Relaxed structures from a DFT study of the aqueous cleavage of the Ge-Si bond of GeH2(SiH3)-SiH3 (a cluster model of SiGe) by NH3; 3 further explicit waters

They can include metastable forms and fragments. Learned potentials proposed many of the starting structures.

The reactants' complex (1 Ge, 17 H, 1 N, 3 O and 2 Si atoms, singlet), relaxed in B3LYP-D4 in a continuum of water:
24
pbc="F F F"
Si -2.127 1.02 2.229
Ge -0.494 -0.637 1.675
Si -1.197 -1.961 -0.187
N 2.604 -1.272 -0.896
O 0.805 2.994 0.723
O -0.488 1.892 -1.446
O 1.08 0.075 -2.714
H -1.622 1.947 3.274
H -3.356 0.357 2.741
H -2.49 1.81 1.025
H -0.278 -1.562 2.895
H 0.862 0.036 1.375
H -2.384 -2.768 0.205
H -1.582 -1.092 -1.328
H -0.125 -2.888 -0.632
H 2.434 -2.28 -0.903
H 2.388 -0.946 0.049
H 3.608 -1.141 -1.034
H 0.346 2.57 -0.042
H 1.076 2.249 1.28
H 0.059 1.198 -1.899
H -1.296 1.435 -1.17
H 0.54 -0.588 -3.17
H 1.638 -0.448 -2.052

The products' complex (1 Ge, 17 H, 1 N, 3 O and 2 Si atoms, singlet), relaxed in B3LYP-D4 in a continuum of water:
24
pbc="F F F"
Si -2.153 -0.027 -0.117
Ge -0.157 1.21 -0.558
Si 0.434 -3.185 -0.37
N -0.251 0.466 -2.81
O 0.098 1.832 1.29
O 0.433 -0.198 3.051
O 2.581 2.765 1.782
H -3.107 0.842 0.621
H -2.809 -0.516 -1.357
H -1.836 -1.196 0.744
H -0.246 2.602 -1.204
H 1.207 0.512 -0.57
H 0.976 -2.292 0.682
H -0.617 -4.057 0.211
H 1.528 -4.026 -0.918
H -0.198 -0.552 -2.889
H -1.102 0.763 -3.294
H 0.54 0.85 -3.333
H -0.596 2.449 1.571
H -0.151 -2.367 -1.459
H 0.525 -0.986 2.496
H 0.29 0.544 2.405
H 1.66 2.432 1.611
H 2.954 2.134 2.415

An intermediate (1 Ge, 17 H, 1 N, 3 O and 2 Si atoms, singlet), relaxed in B3LYP-D4 in a continuum of water:
24
pbc="F F F"
Si 2.15 0.031 -0.688
Ge 1.22 1.154 1.209
Si -0.94 2.419 -1.987
N -0.239 0.022 1.885
O -0.906 -2.581 -0.699
O 0.609 -2.694 1.586
O -2.103 -0.144 -0.262
H 1.084 -0.47 -1.582
H 3.028 0.988 -1.401
H 2.964 -1.106 -0.189
H 2.159 1.225 2.423
H 0.524 2.495 0.961
H 0.584 2.436 -2.098
H -1.096 3.848 -1.466
H -1.232 2.73 -3.455
H -1.035 0.015 1.212
H -0.582 0.353 2.793
H 0.075 -0.967 1.985
H -0.338 -2.49 -1.479
H -1.357 -1.705 -0.612
H 0.233 -3.373 2.165
H 0.076 -2.741 0.752
H -3.07 -0.09 -0.219
H -1.812 0.645 -0.835

A reactant or product on its own (1 Ge, 7 H, 1 N and 1 Si atoms, singlet), relaxed in B3LYP-D4 in a continuum of water:
10
pbc="F F F"
N -1.331 -0.697 1.334
Ge -0.231 0.669 0.669
Si 1.005 0.024 -1.286
H -2.016 -0.999 0.638
H -0.787 -1.524 1.592
H -1.166 1.859 0.364
H 0.72 1.048 1.824
H 0.069 -0.362 -2.376
H 1.869 -1.148 -0.98
H 1.87 1.13 -1.778
